Relaxed structures from a DFT study of W at the Σ11 (113)[1-10] symmetric tilt grain boundary in fcc Rh

They can include metastable forms and reference structures, such as a clean host or a free molecule. Learned potentials proposed many of the starting structures, and made any amorphous part.

A periodic cell (Rh167W), relaxed in r2SCAN with the first 21 atoms held:
168
Lattice="9.4061 4.4566 0 0 8.9132 0 0 0 27.7499" pbc="T T T"
Rh 1.344 3.24 0
Rh 4.031 3.24 0
Rh 6.719 3.24 0
Rh 0 7.696 0
Rh 2.687 7.696 0
Rh 5.375 7.696 0
Rh 8.062 7.696 0
Rh 0 1.211 1.266
Rh 1.344 5.667 1.266
Rh 4.031 5.668 1.266
Rh 6.719 5.668 1.266
Rh 2.687 10.124 1.266
Rh 5.375 10.124 1.266
Rh 8.062 10.124 1.266
Rh 0 1.211 26.484
Rh 1.344 5.667 26.484
Rh 4.031 5.668 26.484
Rh 6.719 5.668 26.484
Rh 2.687 10.124 26.484
Rh 5.375 10.124 26.484
Rh 8.062 10.124 26.484
Rh 2.686 3.649 2.326
Rh 5.375 3.65 2.328
Rh 1.342 8.106 2.325
Rh 4.028 8.105 2.324
Rh 6.715 8.107 2.329
Rh 9.404 8.106 2.326
Rh 8.062 12.562 2.324
Rh 1.343 1.627 3.507
Rh 0.001 6.084 3.507
Rh 2.686 6.084 3.507
Rh 5.373 6.084 3.505
Rh 8.063 6.084 3.506
Rh 4.03 10.541 3.506
Rh 6.719 10.54 3.505
Rh 1.343 4.05 4.646
Rh 4.03 4.051 4.645
Rh 6.718 4.051 4.642
Rh 0 8.508 4.645
Rh 2.686 8.508 4.645
Rh 5.375 8.507 4.641
Rh 8.062 8.507 4.645
Rh 2.687 2.024 5.792
Rh 1.342 6.484 5.794
Rh 4.029 6.482 5.789
Rh 6.716 6.483 5.789
Rh 9.403 6.481 5.792
Rh 5.374 10.94 5.789
Rh 8.062 10.939 5.789
Rh 2.689 4.457 6.938
Rh 5.374 4.456 6.937
Rh 8.049 4.455 6.918
Rh 1.343 8.918 6.943
Rh 4.043 8.912 6.918
Rh 6.718 8.913 6.938
Rh 9.404 8.914 6.938
Rh 1.344 2.434 8.079
Rh 4.031 2.432 8.085
Rh 0.001 6.896 8.082
Rh 2.688 6.896 8.082
Rh 5.377 6.892 8.086
Rh 8.063 6.888 8.084
Rh 6.717 11.349 8.086
Rh 0.011 0.412 9.248
Rh 1.343 4.848 9.221
Rh 4.035 4.883 9.222
Rh 6.722 4.867 9.232
Rh 2.675 9.325 9.247
Rh 5.371 9.324 9.232
Rh 8.058 9.34 9.222
Rh 0.004 2.819 10.368
Rh 2.682 2.819 10.368
Rh 5.375 2.835 10.371
Rh 1.343 7.3 10.372
Rh 4.029 7.29 10.368
Rh 6.717 7.292 10.371
Rh 8.063 11.747 10.368
Rh 8.079 5.271 11.548
Rh 4.013 9.727 11.548
W 1.343 0.811 11.576
Rh 0.013 5.266 11.555
Rh 2.674 5.266 11.554
Rh 5.346 5.27 11.553
Rh 6.747 9.726 11.553
Rh 1.343 3.221 12.603
Rh 6.718 3.249 12.609
Rh 4.03 3.252 12.612
Rh 0.006 7.72 12.604
Rh 2.679 7.719 12.604
Rh 5.373 7.706 12.609
Rh 8.061 7.708 12.612
Rh 0.008 1.226 13.863
Rh 4.04 5.645 13.89
Rh 1.341 5.708 13.891
Rh 6.72 5.674 13.878
Rh 2.675 10.139 13.863
Rh 5.37 10.13 13.878
Rh 8.049 10.102 13.89
Rh 4.032 3.242 15.144
Rh 6.718 3.247 15.14
Rh 1.343 3.256 15.146
Rh 2.692 7.705 15.142
Rh 5.373 7.703 15.14
Rh 8.059 7.698 15.144
Rh 9.399 12.162 15.141
Rh 1.344 0.813 16.198
Rh 0 5.267 16.198
Rh 2.688 5.267 16.198
Rh 5.376 5.266 16.208
Rh 8.055 5.261 16.215
Rh 4.04 9.717 16.216
Rh 6.718 9.723 16.208
Rh -0.001 2.828 17.384
Rh 2.688 2.827 17.384
Rh 5.376 2.829 17.385
Rh 1.344 7.285 17.383
Rh 4.03 7.284 17.384
Rh 6.717 7.285 17.385
Rh 8.062 11.741 17.384
Rh 0 0.403 18.523
Rh 1.344 4.861 18.524
Rh 4.03 4.86 18.525
Rh 6.718 4.861 18.526
Rh 2.687 9.316 18.523
Rh 5.376 9.317 18.526
Rh 8.063 9.316 18.524
Rh 1.344 2.431 19.668
Rh 4.031 2.43 19.669
Rh 0.001 6.888 19.668
Rh 2.687 6.888 19.668
Rh 5.375 6.888 19.67
Rh 8.064 6.887 19.668
Rh 6.72 11.344 19.67
Rh -0.001 4.456 20.814
Rh 2.687 4.455 20.815
Rh 5.376 4.456 20.812
Rh 8.063 4.455 20.816
Rh 1.343 8.913 20.815
Rh 4.03 8.912 20.816
Rh 6.717 8.912 20.813
Rh 2.686 2.024 21.96
Rh 1.342 6.48 21.96
Rh 4.029 6.479 21.96
Rh 6.718 6.481 21.96
Rh 9.405 6.48 21.96
Rh 5.373 10.937 21.961
Rh 8.061 10.936 21.96
Rh 1.343 4.051 23.106
Rh 4.03 4.051 23.105
Rh 6.718 4.051 23.105
Rh -0.001 8.507 23.106
Rh 2.687 8.507 23.106
Rh 5.375 8.508 23.104
Rh 8.062 8.507 23.105
Rh 1.343 1.627 24.244
Rh -0.001 6.083 24.245
Rh 2.687 6.084 24.244
Rh 5.374 6.084 24.244
Rh 8.061 6.083 24.244
Rh 4.031 10.54 24.245
Rh 6.718 10.54 24.244
Rh 2.686 3.648 25.426
Rh 5.373 3.648 25.426
Rh 1.342 8.104 25.425
Rh 4.029 8.105 25.426
Rh 6.717 8.104 25.425
Rh 9.404 8.105 25.426
Rh 8.061 12.561 25.425

A periodic cell (Rh167W), relaxed in r2SCAN with the first 21 atoms held:
168
Lattice="9.4061 4.4566 0 0 8.9132 0 0 0 27.7499" pbc="T T T"
Rh 1.344 3.24 0
Rh 4.031 3.24 0
Rh 6.719 3.24 0
Rh 0 7.696 0
Rh 2.687 7.696 0
Rh 5.375 7.696 0
Rh 8.062 7.696 0
Rh 0 1.211 1.266
Rh 1.344 5.667 1.266
Rh 4.031 5.668 1.266
Rh 6.719 5.668 1.266
Rh 2.687 10.124 1.266
Rh 5.375 10.124 1.266
Rh 8.062 10.124 1.266
Rh 0 1.211 26.484
Rh 1.344 5.667 26.484
Rh 4.031 5.668 26.484
Rh 6.719 5.668 26.484
Rh 2.687 10.124 26.484
Rh 5.375 10.124 26.484
Rh 8.062 10.124 26.484
Rh 2.686 3.65 2.324
Rh -0.001 3.651 2.324
Rh 5.372 3.651 2.324
Rh 1.343 8.107 2.325
Rh 4.028 8.107 2.325
Rh 6.716 8.106 2.323
Rh 8.062 12.563 2.323
Rh 1.343 1.631 3.505
Rh -0.001 6.087 3.506
Rh 2.687 6.086 3.507
Rh 5.374 6.087 3.506
Rh 8.061 6.087 3.504
Rh 4.03 10.544 3.505
Rh 6.719 10.543 3.503
Rh 1.341 4.053 4.646
Rh 4.031 4.053 4.646
Rh 6.718 4.055 4.644
Rh 0 8.511 4.643
Rh 2.686 8.513 4.649
Rh 5.372 8.511 4.643
Rh 8.06 8.511 4.644
Rh 2.685 2.035 5.792
Rh 1.34 6.487 5.792
Rh 4.03 6.487 5.791
Rh 6.716 6.484 5.789
Rh 9.393 6.485 5.771
Rh 5.382 10.942 5.77
Rh 8.06 10.941 5.79
Rh 0.001 4.465 6.94
Rh 2.686 4.461 6.931
Rh 5.371 4.465 6.94
Rh 8.059 4.468 6.937
Rh 1.345 8.926 6.938
Rh 4.027 8.926 6.939
Rh 6.719 8.924 6.937
Rh 1.35 2.441 8.099
Rh 4.023 2.441 8.099
Rh 2.687 6.872 8.072
Rh 5.38 6.918 8.072
Rh 8.063 6.899 8.081
Rh 6.716 11.356 8.081
Rh 9.399 11.375 8.072
Rh 1.354 4.856 9.24
Rh 4.017 4.856 9.24
Rh 6.716 4.873 9.229
Rh 9.403 4.873 9.228
Rh 2.686 9.347 9.243
Rh 5.375 9.329 9.227
Rh 8.062 9.33 9.229
Rh 0.017 2.839 10.364
W 2.686 2.845 10.386
Rh 5.354 2.839 10.364
Rh 1.35 7.298 10.37
Rh 4.02 7.297 10.37
Rh 6.688 7.294 10.367
Rh 8.088 11.751 10.367
Rh 1.352 0.838 11.546
Rh 2.685 5.263 11.545
Rh 5.377 5.272 11.547
Rh 8.064 5.269 11.547
Rh 6.713 9.726 11.547
Rh 9.401 9.729 11.548
Rh 4.019 9.75 11.546
Rh 6.722 3.249 12.602
Rh 1.323 3.265 12.607
Rh 4.046 3.264 12.607
Rh 2.685 7.741 12.625
Rh 5.375 7.689 12.619
Rh 8.053 7.706 12.603
Rh 9.399 12.146 12.619
Rh 1.342 5.68 13.876
Rh 4.025 5.68 13.876
Rh 6.712 5.681 13.875
Rh 9.4 5.684 13.875
Rh 2.683 10.143 13.879
Rh 5.372 10.14 13.876
Rh 8.06 10.138 13.874
Rh 6.714 3.257 15.141
Rh 2.684 7.708 15.149
Rh 5.371 7.715 15.146
Rh 8.06 7.713 15.142
Rh 9.403 12.171 15.146
Rh 1.347 3.252 15.156
Rh 4.021 3.252 15.155
Rh 1.341 0.817 16.204
Rh 2.686 5.272 16.203
Rh 5.373 5.274 16.203
Rh 8.059 5.274 16.201
Rh 4.031 9.731 16.204
Rh 6.719 9.73 16.201
Rh 9.404 9.73 16.203
Rh 2.685 2.835 17.399
Rh 5.374 2.836 17.384
Rh 1.341 7.293 17.385
Rh 4.029 7.293 17.385
Rh 6.717 7.293 17.384
Rh 9.402 7.293 17.384
Rh 8.059 11.75 17.384
Rh 1.341 4.87 18.525
Rh 4.03 4.869 18.525
Rh 6.716 4.868 18.523
Rh 9.403 4.868 18.523
Rh 2.685 9.323 18.525
Rh 5.373 9.325 18.524
Rh 8.06 9.325 18.523
Rh 1.343 2.438 19.667
Rh 4.03 2.438 19.667
Rh 2.686 6.895 19.669
Rh 5.375 6.894 19.669
Rh 8.061 6.894 19.669
Rh 6.717 11.351 19.669
Rh 9.404 11.351 19.669
Rh 2.685 4.461 20.815
Rh 5.373 4.461 20.815
Rh 8.06 4.462 20.814
Rh 1.341 8.918 20.815
Rh 4.03 8.918 20.815
Rh 6.717 8.918 20.814
Rh 9.404 8.918 20.815
Rh 2.685 2.028 21.961
Rh 1.341 6.485 21.96
Rh 4.029 6.485 21.96
Rh 6.716 6.485 21.961
Rh 9.403 6.485 21.961
Rh 5.372 10.942 21.96
Rh 8.06 10.941 21.961
Rh 1.342 4.055 23.105
Rh 4.03 4.055 23.105
Rh 6.717 4.055 23.105
Rh 2.686 8.511 23.104
Rh 5.373 8.511 23.105
Rh 8.06 8.511 23.105
Rh 9.404 12.968 23.105
Rh 1.342 1.629 24.244
Rh 2.686 6.086 24.244
Rh 5.374 6.086 24.244
Rh 8.06 6.086 24.244
Rh 4.03 10.543 24.244
Rh 6.718 10.543 24.244
Rh 9.405 10.543 24.245
Rh 2.685 3.649 25.425
Rh 5.373 3.649 25.425
Rh 1.342 8.106 25.425
Rh 4.029 8.106 25.425
Rh 6.716 8.106 25.426
Rh 9.404 8.105 25.425
Rh 8.06 12.562 25.426

A periodic cell (Rh167W), relaxed in r2SCAN with the first 21 atoms held:
168
Lattice="9.4061 4.4566 0 0 8.9132 0 0 0 27.7499" pbc="T T T"
Rh 1.344 3.24 0
Rh 4.031 3.24 0
Rh 6.719 3.24 0
Rh 0 7.696 0
Rh 2.687 7.696 0
Rh 5.375 7.696 0
Rh 8.062 7.696 0
Rh 0 1.211 1.266
Rh 1.344 5.667 1.266
Rh 4.031 5.668 1.266
Rh 6.719 5.668 1.266
Rh 2.687 10.124 1.266
Rh 5.375 10.124 1.266
Rh 8.062 10.124 1.266
Rh 0 1.211 26.484
Rh 1.344 5.667 26.484
Rh 4.031 5.668 26.484
Rh 6.719 5.668 26.484
Rh 2.687 10.124 26.484
Rh 5.375 10.124 26.484
Rh 8.062 10.124 26.484
Rh 2.686 3.651 2.325
Rh 5.373 3.651 2.324
Rh 1.342 8.106 2.327
Rh 4.03 8.106 2.325
Rh 6.717 8.108 2.325
Rh 9.404 8.108 2.325
Rh 8.06 12.562 2.325
Rh 1.343 1.631 3.505
Rh 2.688 6.086 3.507
Rh 5.378 6.087 3.509
Rh 8.062 6.086 3.504
Rh 4.029 10.543 3.504
Rh 6.714 10.544 3.509
Rh 9.405 10.543 3.507
Rh 1.342 4.053 4.644
Rh 4.029 4.053 4.644
Rh 6.719 4.053 4.642
Rh 0 8.51 4.645
Rh 2.685 8.511 4.645
Rh 5.372 8.51 4.642
Rh 8.062 8.51 4.644
Rh 0 2.03 5.789
Rh 2.683 2.03 5.789
Rh 1.341 6.485 5.79
Rh 4.028 6.486 5.789
Rh 6.715 6.485 5.785
Rh 5.374 10.942 5.785
Rh 8.061 10.943 5.789
Rh 2.687 4.46 6.938
Rh 5.374 4.463 6.934
Rh 8.062 4.461 6.934
Rh 1.342 8.921 6.94
Rh 4.028 8.918 6.934
Rh 6.716 8.919 6.934
Rh 9.403 8.917 6.938
Rh 1.343 2.442 8.088
Rh 4.046 2.434 8.059
Rh 2.689 6.894 8.082
Rh 5.375 6.892 8.082
Rh 8.046 6.891 8.059
Rh 6.717 11.348 8.082
Rh 9.403 11.35 8.083
Rh 0.001 0.419 9.228
Rh 1.342 4.872 9.222
Rh 4.027 4.869 9.231
Rh 6.714 4.874 9.228
Rh 2.683 9.332 9.228
Rh 5.376 9.331 9.229
Rh 8.063 9.326 9.231
Rh 0.013 2.838 10.385
Rh 2.671 2.838 10.384
Rh 5.367 2.843 10.367
Rh 1.342 7.271 10.358
Rh 4.033 7.315 10.354
Rh 6.723 7.3 10.367
Rh 8.056 11.772 10.354
Rh 8.059 5.272 11.542
Rh 4.031 9.729 11.542
Rh 1.342 0.835 11.572
Rh 0.006 5.258 11.565
Rh 2.678 5.257 11.566
Rh 5.369 5.275 11.551
Rh 6.721 9.732 11.551
Rh 4.011 3.244 12.616
W 1.341 3.251 12.616
Rh 6.739 3.256 12.609
Rh 0.003 7.709 12.606
Rh 2.678 7.709 12.606
Rh 5.349 7.712 12.608
Rh 8.076 7.701 12.616
Rh 1.34 5.673 13.866
Rh 4.03 5.681 13.88
Rh 6.709 5.689 13.874
Rh 9.38 5.691 13.863
Rh 2.706 10.149 13.863
Rh 5.377 10.146 13.874
Rh 8.056 10.138 13.88
Rh 1.34 3.285 15.11
Rh 6.722 3.26 15.143
Rh 0 7.717 15.148
Rh 2.68 7.716 15.148
Rh 5.365 7.717 15.143
Rh 4.028 3.264 15.15
Rh 8.058 7.72 15.151
Rh 1.342 0.827 16.197
Rh 2.686 5.275 16.209
Rh 5.374 5.279 16.202
Rh 8.066 5.282 16.204
Rh 4.025 9.738 16.204
Rh 6.716 9.736 16.202
Rh 9.404 9.731 16.209
Rh 2.69 2.834 17.399
Rh 5.375 2.84 17.381
Rh 1.341 7.295 17.386
Rh 4.027 7.297 17.385
Rh 6.714 7.297 17.381
Rh 9.399 7.29 17.4
Rh 8.061 11.754 17.385
Rh 1.342 4.869 18.525
Rh 4.03 4.871 18.524
Rh 6.716 4.872 18.525
Rh 9.405 4.87 18.522
Rh 2.685 9.327 18.522
Rh 5.374 9.328 18.525
Rh 8.059 9.328 18.524
Rh 1.343 2.44 19.67
Rh 4.032 2.441 19.671
Rh 2.687 6.896 19.67
Rh 5.373 6.897 19.669
Rh 8.059 6.897 19.671
Rh 6.718 11.354 19.669
Rh 9.404 11.353 19.67
Rh 2.686 4.463 20.816
Rh 5.373 4.464 20.815
Rh 8.061 4.463 20.815
Rh 1.342 8.919 20.814
Rh 4.029 8.919 20.815
Rh 6.716 8.921 20.815
Rh 9.404 8.92 20.816
Rh 2.684 2.03 21.962
Rh 1.341 6.487 21.961
Rh 4.029 6.486 21.961
Rh 6.718 6.488 21.958
Rh 9.404 6.486 21.962
Rh 5.371 10.944 21.958
Rh 8.059 10.943 21.961
Rh 1.342 4.056 23.106
Rh 4.029 4.056 23.105
Rh 6.717 4.056 23.105
Rh 2.686 8.512 23.105
Rh 5.373 8.512 23.105
Rh 8.061 8.513 23.105
Rh 9.404 12.969 23.105
Rh 1.342 1.63 24.244
Rh 2.686 6.087 24.244
Rh 5.373 6.087 24.245
Rh 8.06 6.087 24.244
Rh 4.031 10.544 24.244
Rh 6.717 10.543 24.244
Rh 9.405 10.543 24.244
Rh 2.686 3.65 25.425
Rh 5.373 3.649 25.425
Rh 1.341 8.106 25.424
Rh 4.029 8.106 25.425
Rh 6.716 8.106 25.425
Rh 9.403 8.106 25.425
Rh 8.06 12.563 25.425

A periodic cell (Rh167W), relaxed in r2SCAN with the first 21 atoms held:
168
Lattice="9.4061 4.4566 0 0 8.9132 0 0 0 27.7499" pbc="T T T"
Rh 1.344 3.24 0
Rh 4.031 3.24 0
Rh 6.719 3.24 0
Rh 0 7.696 0
Rh 2.687 7.696 0
Rh 5.375 7.696 0
Rh 8.062 7.696 0
Rh 0 1.211 1.266
Rh 1.344 5.667 1.266
Rh 4.031 5.668 1.266
Rh 6.719 5.668 1.266
Rh 2.687 10.124 1.266
Rh 5.375 10.124 1.266
Rh 8.062 10.124 1.266
Rh 0 1.211 26.484
Rh 1.344 5.667 26.484
Rh 4.031 5.668 26.484
Rh 6.719 5.668 26.484
Rh 2.687 10.124 26.484
Rh 5.375 10.124 26.484
Rh 8.062 10.124 26.484
Rh 2.686 3.649 2.325
Rh 5.373 3.649 2.324
Rh 1.341 8.105 2.325
Rh 4.03 8.105 2.324
Rh 6.717 8.106 2.326
Rh 9.405 8.106 2.324
Rh 8.06 12.563 2.325
Rh 1.343 1.628 3.505
Rh 2.687 6.084 3.507
Rh 5.375 6.083 3.506
Rh 8.062 6.085 3.506
Rh 4.03 10.541 3.505
Rh 6.718 10.542 3.506
Rh 9.405 10.54 3.506
Rh 1.342 4.051 4.645
Rh 4.031 4.05 4.645
Rh 6.72 4.052 4.646
Rh 0 8.507 4.643
Rh 2.687 8.507 4.643
Rh 5.373 8.507 4.643
Rh 8.059 8.508 4.646
Rh 2.686 2.024 5.788
Rh 1.343 6.482 5.79
Rh 4.028 6.482 5.79
Rh 6.715 6.482 5.788
Rh 9.405 6.483 5.788
Rh 5.372 10.939 5.788
Rh 8.062 10.939 5.788
Rh -0.001 4.457 6.935
Rh 2.686 4.456 6.936
Rh 5.374 4.457 6.935
Rh 8.061 4.457 6.932
Rh 1.343 8.914 6.934
Rh 4.029 8.914 6.934
Rh 6.719 8.914 6.932
Rh 1.341 2.43 8.079
Rh 4.033 2.431 8.079
Rh 0 6.889 8.08
Rh 2.688 6.891 8.086
Rh 5.375 6.889 8.079
Rh 8.061 6.889 8.081
Rh 6.72 11.346 8.081
Rh 1.341 4.863 9.228
Rh 4.032 4.864 9.228
Rh 6.718 4.862 9.228
Rh 9.395 4.863 9.208
Rh 2.687 9.323 9.229
Rh 5.384 9.32 9.208
Rh 8.061 9.318 9.228
Rh 0.002 2.832 10.369
Rh 2.686 2.824 10.352
Rh 5.372 2.832 10.369
Rh 1.343 7.292 10.368
Rh 4.029 7.292 10.368
Rh 6.72 7.292 10.369
Rh 8.059 11.749 10.369
Rh 2.687 5.246 11.531
Rh 5.386 5.287 11.536
Rh 9.394 9.743 11.536
Rh 1.35 0.814 11.568
Rh 8.066 5.27 11.551
Rh 4.023 9.727 11.567
Rh 6.715 9.727 11.551
Rh 1.365 3.237 12.608
Rh 4.007 3.237 12.608
Rh 6.71 3.253 12.61
Rh 0 7.706 12.61
Rh 2.686 7.719 12.617
Rh 5.372 7.706 12.61
Rh 8.067 7.709 12.61
Rh 0.019 1.219 13.873
Rh 1.348 5.669 13.873
Rh 4.021 5.669 13.873
Rh 6.687 5.674 13.874
W 2.685 10.129 13.874
Rh 5.35 10.131 13.874
Rh 8.089 10.131 13.874
Rh 1.365 3.236 15.141
Rh 4.007 3.236 15.141
Rh 6.71 3.252 15.14
Rh 0 7.705 15.14
Rh 2.687 7.718 15.133
Rh 5.372 7.705 15.14
Rh 8.068 7.708 15.14
Rh 1.351 0.815 16.181
Rh 2.688 5.247 16.217
Rh 5.387 5.287 16.212
Rh 8.066 5.271 16.198
Rh 4.024 9.728 16.181
Rh 6.715 9.728 16.197
Rh 9.395 9.744 16.212
Rh 0.003 2.831 17.38
Rh 2.687 2.824 17.396
Rh 5.372 2.831 17.38
Rh 1.344 7.291 17.38
Rh 4.03 7.291 17.38
Rh 6.721 7.292 17.38
Rh 8.06 11.748 17.38
Rh 1.342 4.862 18.521
Rh 4.033 4.862 18.522
Rh 6.719 4.861 18.522
Rh 9.395 4.862 18.542
Rh 2.687 9.321 18.52
Rh 5.385 9.319 18.542
Rh 8.062 9.316 18.521
Rh 1.342 2.431 19.67
Rh 4.034 2.431 19.67
Rh 0.001 6.889 19.67
Rh 2.688 6.891 19.663
Rh 5.375 6.889 19.67
Rh 8.062 6.889 19.669
Rh 6.72 11.346 19.669
Rh 0 4.457 20.814
Rh 2.687 4.456 20.814
Rh 5.374 4.457 20.814
Rh 8.061 4.457 20.817
Rh 1.344 8.913 20.816
Rh 4.03 8.913 20.816
Rh 6.719 8.913 20.817
Rh -0.001 2.025 21.962
Rh 2.686 2.023 21.962
Rh 1.344 6.481 21.96
Rh 4.029 6.481 21.96
Rh 6.716 6.481 21.962
Rh 5.373 10.938 21.962
Rh 8.062 10.938 21.962
Rh 1.343 4.051 23.104
Rh 4.031 4.051 23.104
Rh 6.72 4.052 23.103
Rh 0 8.508 23.107
Rh 2.687 8.508 23.106
Rh 5.373 8.508 23.107
Rh 8.059 8.509 23.103
Rh 1.343 1.628 24.245
Rh 2.687 6.083 24.243
Rh 5.375 6.083 24.245
Rh 8.061 6.085 24.244
Rh 4.03 10.541 24.245
Rh 6.718 10.542 24.244
Rh 9.405 10.54 24.244
Rh 2.686 3.648 25.426
Rh 5.373 3.648 25.427
Rh 1.341 8.104 25.426
Rh 4.03 8.104 25.426
Rh 6.717 8.105 25.425
Rh 9.405 8.104 25.427
Rh 8.06 12.562 25.425

A slab (Rh167W), relaxed in r2SCAN with the first 21 atoms held:
168
Lattice="9.4061 4.4566 0 0 8.9132 0 0 0 39.15" pbc="T T F"
Rh 1.341 5.662 18.885
Rh 4.028 5.662 18.885
Rh 6.716 5.662 18.885
Rh 9.403 5.662 18.885
Rh 2.685 10.119 18.885
Rh 5.372 10.119 18.885
Rh 8.059 10.119 18.885
Rh 1.341 3.236 20.149
Rh 4.028 3.236 20.149
Rh 6.716 3.236 20.149
Rh 2.685 7.693 20.149
Rh 5.372 7.693 20.149
Rh 8.059 7.693 20.149
Rh 9.403 12.149 20.149
Rh 1.341 5.663 21.413
Rh 4.028 5.664 21.413
Rh 6.716 5.664 21.413
Rh 9.403 5.664 21.413
Rh 2.685 10.12 21.413
Rh 5.372 10.12 21.413
Rh 8.059 10.12 21.413
Rh 1.341 5.727 6.455
Rh 4.027 5.675 6.465
Rh 6.695 5.692 6.49
Rh 9.401 5.715 6.457
Rh 5.393 10.149 6.491
Rh 8.062 10.13 6.465
Rh 2.686 10.172 6.456
Rh 4.032 3.253 7.439
Rh 0.009 7.717 7.448
Rh 2.674 7.716 7.448
Rh 8.059 7.709 7.44
Rh 1.341 3.27 7.457
Rh 6.728 3.25 7.454
Rh 5.363 7.706 7.455
W 1.342 0.816 8.575
Rh 5.342 5.25 8.647
Rh 8.085 5.248 8.644
Rh 0.01 5.257 8.649
Rh 2.674 5.257 8.649
Rh 4.004 9.706 8.642
Rh 6.748 9.707 8.646
Rh 0.012 2.817 9.76
Rh 2.671 2.817 9.76
Rh 5.372 2.841 9.774
Rh 1.342 7.334 9.757
Rh 4.025 7.298 9.779
Rh 6.717 7.298 9.774
Rh 8.064 11.754 9.779
Rh 0.007 0.416 10.905
Rh 1.342 4.845 10.925
Rh 4.033 4.886 10.923
Rh 6.718 4.874 10.907
Rh 2.677 9.329 10.905
Rh 5.372 9.33 10.907
Rh 8.057 9.342 10.923
Rh 4.027 2.436 12.049
Rh 8.061 6.893 12.05
Rh 1.341 2.435 12.059
Rh 0 6.896 12.05
Rh 2.682 6.896 12.05
Rh 5.375 6.899 12.051
Rh 6.714 11.356 12.051
Rh 2.685 4.459 13.218
Rh 5.372 4.46 13.215
Rh 8.049 4.459 13.234
Rh 1.34 8.921 13.212
Rh 4.038 8.916 13.234
Rh 6.715 8.916 13.214
Rh 9.402 8.916 13.218
Rh 1.34 6.487 14.348
Rh 2.685 2.026 14.353
Rh 4.026 6.484 14.352
Rh 6.715 6.487 14.352
Rh 9.402 6.483 14.353
Rh 5.372 10.943 14.352
Rh 8.06 10.94 14.352
Rh 1.341 4.05 15.504
Rh 4.028 4.05 15.506
Rh 6.717 4.05 15.504
Rh 2.683 8.506 15.507
Rh 5.37 8.507 15.505
Rh 8.059 8.507 15.505
Rh 9.404 12.963 15.507
Rh 1.34 1.624 16.644
Rh 2.684 6.081 16.642
Rh 5.371 6.081 16.642
Rh 8.059 6.081 16.643
Rh 4.027 10.538 16.643
Rh 6.716 10.537 16.642
Rh 9.403 10.538 16.642
Rh 2.685 3.644 17.821
Rh 5.373 3.645 17.819
Rh 1.34 8.101 17.822
Rh 4.028 8.1 17.824
Rh 6.713 8.102 17.819
Rh 9.402 8.101 17.821
Rh 8.059 12.557 17.823
Rh 2.683 3.646 22.473
Rh 5.37 3.646 22.472
Rh 1.339 8.102 22.472
Rh 4.027 8.102 22.473
Rh 6.715 8.102 22.472
Rh 9.402 8.102 22.473
Rh 8.058 12.559 22.473
Rh 1.34 1.627 23.654
Rh 2.683 6.084 23.655
Rh 5.371 6.083 23.655
Rh 8.058 6.083 23.655
Rh 4.027 10.54 23.655
Rh 6.715 10.54 23.655
Rh 9.402 10.54 23.654
Rh 1.339 4.054 24.796
Rh 4.027 4.054 24.796
Rh 6.714 4.054 24.796
Rh 2.683 8.51 24.796
Rh 5.371 8.51 24.796
Rh 8.058 8.51 24.796
Rh 9.402 12.967 24.796
Rh 2.683 2.03 25.934
Rh 1.339 6.486 25.934
Rh 4.026 6.487 25.934
Rh 6.714 6.487 25.934
Rh 9.401 6.486 25.934
Rh 5.37 10.943 25.934
Rh 8.057 10.943 25.934
Rh 2.683 4.462 27.095
Rh 5.37 4.463 27.095
Rh 8.058 4.463 27.095
Rh 1.339 8.919 27.095
Rh 4.026 8.919 27.095
Rh 6.714 8.919 27.095
Rh 9.401 8.919 27.095
Rh 1.34 2.438 28.239
Rh 4.027 2.438 28.239
Rh 2.683 6.895 28.239
Rh 5.371 6.895 28.239
Rh 8.058 6.894 28.239
Rh 6.715 11.351 28.239
Rh 9.402 11.351 28.239
Rh 1.339 4.866 29.369
Rh 4.027 4.866 29.369
Rh 6.715 4.866 29.369
Rh 9.402 4.866 29.369
Rh 2.683 9.323 29.369
Rh 5.371 9.323 29.369
Rh 8.058 9.323 29.369
Rh 2.683 2.822 30.502
Rh 5.371 2.822 30.502
Rh 1.339 7.278 30.502
Rh 4.027 7.278 30.502
Rh 6.714 7.278 30.502
Rh 9.402 7.278 30.502
Rh 8.058 11.735 30.502
Rh 1.34 0.829 31.707
Rh 2.684 5.285 31.706
Rh 5.372 5.285 31.707
Rh 8.059 5.285 31.707
Rh 4.028 9.742 31.707
Rh 6.715 9.742 31.707
Rh 9.403 9.742 31.707
Rh 1.339 3.275 32.67
Rh 4.026 3.275 32.67
Rh 6.714 3.275 32.67
Rh 2.682 7.732 32.67
Rh 5.37 7.732 32.67
Rh 8.057 7.732 32.67
Rh 9.401 12.189 32.67
